Relaxed structures: Nb(110) on Ti2N(111) (anti-rutile structure)

The metal film is strained to fit the substrate, and the learned potential PET-MAD placed it. DFT then relaxed the substrate's upper half and the film's two nearest planes, with the rest of the film rigid.

The strained film alone (32 Nb atoms), relaxed in r2SCAN+rVV10:
32
Lattice="5.7764 0 0 -2.6216 11.1137 0 0 0 27.4543" pbc="T T F"
Nb 5.256 0.277 14.932
Nb 4.598 3.057 14.922
Nb 3.945 5.832 14.927
Nb 3.293 8.609 14.919
Nb 2.371 0.283 14.992
Nb 1.711 3.058 14.999
Nb 1.058 5.836 14.999
Nb 0.403 8.617 15.001
Nb 3.499 1.563 17.16
Nb 0.584 1.763 17.164
Nb 2.845 4.346 17.159
Nb -0.071 4.537 17.166
Nb 2.19 7.128 17.157
Nb -0.724 7.312 17.163
Nb 1.53 9.904 17.154
Nb -1.385 10.09 17.165
Nb 5.261 0.24 19.538
Nb 2.045 1.629 19.538
Nb 4.605 3.018 19.538
Nb 1.39 4.407 19.538
Nb 3.95 5.796 19.538
Nb 0.734 7.186 19.538
Nb 3.295 8.575 19.538
Nb 0.079 9.964 19.538
Nb 3.653 0.934 21.868
Nb 0.437 2.324 21.868
Nb 2.997 3.713 21.868
Nb -0.218 5.102 21.868
Nb 2.342 6.491 21.868
Nb -0.874 7.88 21.868
Nb 1.687 9.27 21.868
Nb -1.529 10.659 21.868

The substrate's slab alone (16 N and 32 Ti atoms), relaxed in r2SCAN+rVV10:
48
Lattice="5.7764 0 0 -2.6216 11.1137 0 0 0 27.4543" pbc="T T F"
N 1.325 1.003 5.5
N 2.902 6.56 5.5
Ti 2.951 2.21 5.557
Ti -1.248 7.767 5.557
Ti 0.097 2.614 5.78
Ti 4.093 4.924 5.756
Ti 1.674 8.171 5.78
Ti -0.106 10.481 5.756
Ti 1.266 5.348 5.913
Ti 2.843 10.905 5.913
N 4.2 3.179 6.795
N 0.001 8.736 6.795
Ti 1.385 1.049 7.737
Ti 2.963 6.606 7.737
Ti 4.272 1.461 7.94
Ti 2.549 3.717 7.915
N 1.295 5.35 7.95
Ti 0.073 7.018 7.94
Ti -1.65 9.274 7.915
N 2.872 10.907 7.95
Ti -0.355 4.132 8.15
Ti 1.222 9.689 8.15
N 2.622 1.981 9.091
N -1.577 7.538 9.091
Ti 1.422 5.349 10.008
Ti 2.999 10.906 10.008
Ti 0.918 2.488 10.158
N -0.259 4.174 10.23
Ti 2.495 8.045 10.158
N 1.319 9.73 10.23
Ti 2.734 0.312 10.333
Ti 4.311 5.869 10.333
Ti 3.797 3.015 10.402
Ti -0.402 8.572 10.402
N 0.916 0.871 11.376
N 2.494 6.428 11.376
Ti 4.879 1.288 12.312
Ti -0.188 4.096 12.278
Ti 0.68 6.845 12.312
Ti 1.389 9.653 12.278
Ti 2.891 4.781 12.496
Ti -1.308 10.338 12.496
Ti 2.164 1.947 12.594
N 3.877 3.029 12.611
Ti 3.742 7.504 12.594
N -0.322 8.586 12.611
N 3.144 0.238 12.673
N -1.055 5.795 12.673

The strained film alone (32 Nb atoms), relaxed in r2SCAN+rVV10:
32
Lattice="5.7764 0 0 -2.6216 11.1137 0 0 0 27.4543" pbc="T T F"
Nb 3.097 0.723 15.152
Nb -0.119 2.112 15.152
Nb 2.442 3.502 15.152
Nb -0.774 4.891 15.152
Nb 1.786 6.28 15.152
Nb -1.43 7.669 15.152
Nb 1.131 9.058 15.152
Nb -2.085 10.448 15.152
Nb 4.706 0.029 17.315
Nb 1.49 1.419 17.315
Nb 4.051 2.808 17.315
Nb 0.835 4.197 17.315
Nb 3.395 5.586 17.315
Nb 0.179 6.975 17.315
Nb 2.74 8.364 17.315
Nb -0.476 9.754 17.315
Nb 3.098 0.725 19.618
Nb -0.118 2.114 19.618
Nb 2.442 3.503 19.618
Nb -0.774 4.893 19.618
Nb 1.787 6.282 19.618
Nb -1.429 7.671 19.618
Nb 1.131 9.06 19.618
Nb -2.084 10.45 19.618
Nb 4.706 0.03 21.949
Nb 1.49 1.42 21.949
Nb 4.05 2.809 21.949
Nb 0.834 4.198 21.949
Nb 3.395 5.587 21.949
Nb 0.179 6.977 21.949
Nb 2.739 8.366 21.949
Nb -0.477 9.755 21.949
